Relaxed point defects in Zn2V2O7 (C2/c)

Each is one defect in a periodic cell, named by the atoms that it adds and removes. Nearby atoms may have rearranged, and its site needn't be the most stable one. Unless it was free, the lattice is the bulk crystal's, which may come from another functional.

Co in place of one V atom (CoO112V31Zn32, charge -1, atomic moments summing to 4.8 μB), loosely relaxed in r2SCAN:
176
Lattice="-3.7511 8.262 -9.3889 -3.7511 -8.262 -9.3889 -14.9406 0 0.0036" pbc="T T T"
O -22.009 0.781 -17.808
O -14.538 0.775 -17.792
O -17.544 -0.691 -17.729
O -10.078 -0.681 -17.732
O -19.632 1.574 -16.431
O -12.166 1.58 -16.433
V -14.236 -2.122 -16.039
V -6.782 -2.101 -16.026
V -17.97 2.025 -16.017
V -10.488 2.026 -16.025
O -18.461 -1.905 -15.388
O -10.998 -1.886 -15.371
O -14.72 2.236 -15.381
O -7.263 2.26 -15.431
O -14.273 -0.696 -15.168
O -6.828 -0.677 -15.155
O -17.254 0.772 -15.079
O -9.784 0.777 -15.085
Zn -19.178 -3.52 -14.28
Zn -11.692 -3.518 -14.283
Zn -15.41 0.601 -14.284
Zn -7.949 0.626 -14.239
Zn -18.233 -0.622 -13.899
Zn -10.783 -0.599 -13.884
Zn -14.467 3.507 -13.876
Zn -7.057 3.493 -13.851
O -20.143 -4.916 -13.095
O -12.667 -4.915 -13.097
O -16.391 -0.788 -13.101
O -8.949 -0.8 -13.094
O -11.995 0.634 -13.052
O -20.116 3.361 -13.087
O -12.645 3.353 -13.103
O -8.222 4.86 -13.09
O -15.659 -3.456 -13.025
O -8.197 -3.456 -13.031
O -19.391 0.675 -13.05
O -15.65 4.806 -13.035
O -11.47 -2.256 -12.779
O -18.94 -2.242 -12.79
O -15.212 1.882 -12.79
O -7.67 1.901 -12.842
V -19.429 2.092 -12.158
V -11.957 2.063 -12.154
V -15.688 -2.033 -12.146
V -8.236 -2.036 -12.146
O -10.338 2.464 -11.762
O -17.763 -5.706 -11.737
O -10.294 -5.702 -11.737
O -14.027 -1.579 -11.724
O -6.559 -1.584 -11.741
O -17.758 2.545 -11.739
V -16.096 -6.164 -11.323
V -8.626 -6.163 -11.326
V -12.352 -2.035 -11.317
V -4.897 -2.034 -11.331
V -16.097 2.088 -11.324
Co -8.591 2.06 -11.314
V -12.365 6.235 -11.325
V -4.897 6.222 -11.323
O -12.851 -6.374 -10.687
O -5.382 -6.374 -10.694
O -9.133 -2.274 -10.696
O -16.59 -2.236 -10.688
O -12.879 1.875 -10.678
O -5.364 1.888 -10.695
O -16.586 6.019 -10.691
O -9.156 6.04 -10.716
O -15.383 -4.914 -10.383
O -7.919 -4.918 -10.378
O -12.388 -3.459 -10.44
O -4.922 -3.455 -10.449
O -11.637 -0.799 -10.366
O -4.198 -0.783 -10.381
O -8.552 0.611 -10.376
O -16.137 0.668 -10.438
O -15.4 3.345 -10.378
O -7.916 3.437 -10.404
O -12.4 4.82 -10.44
O -4.912 4.812 -10.427
Zn -13.547 -4.746 -9.58
Zn -6.08 -4.745 -9.585
Zn -17.306 -0.618 -9.576
Zn -9.779 -0.589 -9.592
Zn -13.545 3.494 -9.601
Zn -6.14 3.51 -9.633
Zn -17.292 7.646 -9.587
Zn -9.823 7.644 -9.591
Zn -8.904 4.707 -9.259
Zn -12.632 -7.653 -9.19
Zn -5.161 -7.659 -9.198
Zn -16.356 -3.512 -9.2
Zn -8.901 -3.524 -9.194
Zn -12.617 0.614 -9.205
Zn -5.19 0.619 -9.202
Zn -16.372 4.737 -9.198
O -17.518 -4.806 -8.362
O -14.52 -3.35 -8.402
O -7.061 -3.358 -8.404
O -18.279 0.776 -8.395
O -10.795 0.779 -8.386
O -14.526 4.898 -8.41
O -7.072 4.925 -8.378
O -10.062 -4.815 -8.337
O -13.777 -0.68 -8.33
O -6.297 -0.697 -8.316
O -17.524 3.443 -8.331
O -10.092 3.464 -8.326
O -13.326 -6.027 -8.092
O -5.856 -6.032 -8.107
O -17.068 -1.9 -8.084
O -9.599 -1.894 -8.096
O -13.337 2.236 -8.078
O -5.864 2.251 -8.101
O -9.6 6.344 -8.115
O -17.071 6.365 -8.095
V -17.552 -6.226 -7.474
V -10.08 -6.236 -7.455
V -13.812 -2.103 -7.453
V -17.561 2.021 -7.454
V -10.093 2.039 -7.457
V -13.82 6.147 -7.464
V -6.358 6.164 -7.45
V -6.345 -2.121 -7.448
O -12.157 5.684 -7.053
O -4.686 5.687 -7.051
O -12.15 -2.565 -7.037
O -4.681 -2.591 -7.038
O -15.896 1.559 -7.038
O -8.419 1.599 -7.041
V -10.478 -2.106 -6.629
V -3.019 -2.12 -6.624
V -14.23 2.024 -6.623
V -6.752 2.045 -6.637
O -14.712 -1.9 -5.993
O -7.235 -1.907 -5.985
O -10.982 2.231 -5.985
O -3.51 2.233 -5.993
O -14.246 -4.815 -5.751
O -6.751 -4.81 -5.768
O -9.763 -3.353 -5.691
O -2.316 -3.367 -5.678
O -10.509 -0.688 -5.743
O -3.058 -0.697 -5.745
O -13.521 0.774 -5.677
O -6.054 0.784 -5.697
O -14.263 3.446 -5.743
O -6.765 3.459 -5.743
O -9.78 4.9 -5.69
O -2.321 4.915 -5.683
Zn -15.417 -3.527 -4.889
Zn -7.918 -3.547 -4.871
Zn -11.676 0.604 -4.894
Zn -4.216 0.61 -4.898
Zn -14.494 -0.624 -4.498
Zn -7.018 -0.613 -4.508
Zn -10.755 3.513 -4.504
Zn -3.294 3.52 -4.506
O -12.651 -0.787 -3.71
O -5.187 -0.744 -3.698
O -15.65 0.679 -3.644
O -8.178 0.683 -3.644
O -15.192 -2.246 -3.396
O -7.724 -2.229 -3.399
O -11.455 1.885 -3.397
O -3.984 1.891 -3.4
V -11.941 -2.037 -2.764
V -4.487 -2.019 -2.774
V -15.68 2.099 -2.762
V -8.209 2.101 -2.761
O -10.282 -1.567 -2.35
O -2.813 -1.587 -2.341
O -12.372 0.677 -1.056
O -4.907 0.683 -1.052
O -7.915 -0.774 -0.989
O -0.436 -0.781 -1.001

Co in place of one V atom (CoO112V31Zn32, charge +1, atomic moments summing to 2.8 μB), relaxed in r2SCAN:
176
Lattice="-3.7511 8.262 -9.3889 -3.7511 -8.262 -9.3889 -14.9406 0 0.0036" pbc="T T T"
O -22.02 0.782 -17.757
O -14.547 0.788 -17.792
O -17.546 -0.685 -17.721
O -10.074 -0.704 -17.735
O -19.652 1.561 -16.417
O -12.172 1.588 -16.435
V -14.234 -2.102 -16.023
V -6.78 -2.104 -16.024
V -17.974 2.023 -16.012
V -10.51 2.039 -16.016
O -18.463 -1.898 -15.379
O -10.985 -1.92 -15.405
O -14.733 2.239 -15.384
O -7.26 2.216 -15.3
O -14.257 -0.686 -15.138
O -6.83 -0.687 -15.137
O -17.264 0.775 -15.07
O -9.816 0.778 -15.069
Zn -19.161 -3.526 -14.281
Zn -11.694 -3.538 -14.281
Zn -15.423 0.605 -14.277
Zn -7.986 0.62 -14.282
Zn -18.239 -0.615 -13.888
Zn -10.778 -0.632 -13.916
Zn -14.519 3.52 -13.89
Zn -7.011 3.57 -13.906
O -20.144 -4.907 -13.092
O -12.67 -4.919 -13.101
O -16.401 -0.785 -13.091
O -8.925 -0.721 -13.08
O -12.665 3.334 -13.107
O -20.14 3.355 -13.078
O -15.671 -3.457 -13.04
O -8.197 -3.401 -13.012
O -11.949 0.649 -13.045
O -19.412 0.681 -13.03
O -15.676 4.809 -13.025
O -8.191 4.817 -13.039
O -18.94 -2.24 -12.784
O -11.447 -2.249 -12.797
O -15.197 1.892 -12.788
O -7.748 1.957 -12.742
V -15.696 -2.042 -12.153
V -11.992 2.068 -12.16
V -8.204 -1.977 -12.143
V -19.429 2.095 -12.142
O -14.02 -1.588 -11.761
O -17.772 -5.704 -11.736
O -10.302 -5.705 -11.724
O -6.547 -1.526 -11.744
O -17.764 2.54 -11.734
O -10.318 2.495 -11.738
V -16.104 -6.16 -11.33
V -8.635 -6.148 -11.313
V -12.36 -2.04 -11.341
V -4.88 -2.018 -11.324
V -16.088 2.097 -11.324
Co -8.644 2.119 -11.324
V -12.354 6.218 -11.318
V -4.879 6.233 -11.316
O -12.862 -6.371 -10.683
O -5.391 -6.363 -10.683
O -16.577 -2.249 -10.682
O -9.083 -2.156 -10.655
O -12.883 1.876 -10.695
O -5.381 1.883 -10.678
O -16.591 6.027 -10.682
O -9.102 6.013 -10.682
O -12.397 -3.456 -10.455
O -8.659 0.707 -10.481
O -15.409 -4.914 -10.37
O -7.936 -4.884 -10.375
O -4.935 -3.436 -10.443
O -11.669 -0.784 -10.386
O -4.155 -0.78 -10.38
O -16.096 0.679 -10.44
O -7.904 3.325 -10.403
O -15.395 3.354 -10.38
O -12.38 4.794 -10.441
O -4.904 4.81 -10.436
Zn -13.568 -4.743 -9.583
Zn -6.09 -4.742 -9.583
Zn -17.249 -0.611 -9.579
Zn -9.854 -0.621 -9.58
Zn -13.561 3.518 -9.58
Zn -6.024 3.497 -9.569
Zn -17.282 7.654 -9.581
Zn -9.817 7.67 -9.586
Zn -12.636 -7.656 -9.194
Zn -5.169 -7.644 -9.194
Zn -16.384 -3.534 -9.182
Zn -8.887 -3.503 -9.183
Zn -12.654 0.606 -9.193
Zn -5.125 0.595 -9.181
Zn -16.372 4.745 -9.194
Zn -8.895 4.775 -9.185
O -10.758 0.784 -8.456
O -14.537 -3.356 -8.387
O -7.048 -3.349 -8.387
O -18.237 0.779 -8.389
O -10.006 3.45 -8.351
O -14.531 4.909 -8.398
O -7.056 4.869 -8.447
O -17.535 -4.825 -8.281
O -10.06 -4.8 -8.335
O -13.796 -0.687 -8.328
O -6.323 -0.678 -8.339
O -17.533 3.455 -8.33
O -13.341 -6.027 -8.089
O -5.857 -6.024 -8.085
O -17.059 -1.892 -8.083
O -9.598 -1.891 -8.089
O -13.308 2.237 -8.09
O -5.835 2.224 -8.082
O -17.07 6.375 -8.085
O -9.584 6.376 -8.101
V -10.091 -6.222 -7.458
V -10.059 2.025 -7.474
V -6.354 6.132 -7.483
V -13.82 6.157 -7.453
V -17.565 -6.246 -7.408
V -13.824 -2.107 -7.446
V -6.343 -2.094 -7.448
V -17.548 2.039 -7.442
O -8.405 1.561 -7.051
O -4.694 5.686 -7.067
O -12.154 -2.562 -7.036
O -4.673 -2.543 -7.033
O -15.877 1.595 -7.036
O -12.146 5.706 -7.047
V -10.491 -2.101 -6.624
V -3.008 -2.088 -6.622
V -14.206 2.038 -6.626
V -6.735 2.02 -6.625
O -14.705 -1.891 -5.978
O -7.239 -1.89 -5.988
O -10.959 2.231 -6.023
O -3.503 2.249 -5.984
O -10.515 -0.674 -5.757
O -6.767 3.443 -5.753
O -14.248 -4.821 -5.739
O -6.777 -4.805 -5.743
O -9.785 -3.347 -5.673
O -2.293 -3.34 -5.674
O -3.041 -0.67 -5.741
O -13.506 0.786 -5.679
O -6.036 0.775 -5.674
O -14.23 3.457 -5.744
O -9.778 4.905 -5.696
O -2.32 4.917 -5.683
Zn -15.382 -3.513 -4.876
Zn -7.948 -3.518 -4.888
Zn -11.672 0.608 -4.884
Zn -4.194 0.63 -4.874
Zn -14.479 -0.599 -4.491
Zn -7.021 -0.619 -4.49
Zn -10.756 3.51 -4.513
Zn -3.299 3.54 -4.489
O -12.642 -0.781 -3.7
O -5.173 -0.772 -3.688
O -15.657 0.683 -3.635
O -8.178 0.677 -3.633
O -15.175 -2.233 -3.382
O -7.71 -2.248 -3.392
O -11.459 1.9 -3.408
O -3.997 1.921 -3.392
V -11.942 -2.034 -2.754
V -4.462 -2.028 -2.761
V -15.689 2.104 -2.757
V -8.216 2.098 -2.756
O -2.798 -1.582 -2.352
O -10.27 -1.59 -2.34
O -12.384 0.683 -1.06
O -7.899 -0.792 -0.984
O -0.435 -0.773 -0.98
O -4.892 0.69 -1.048
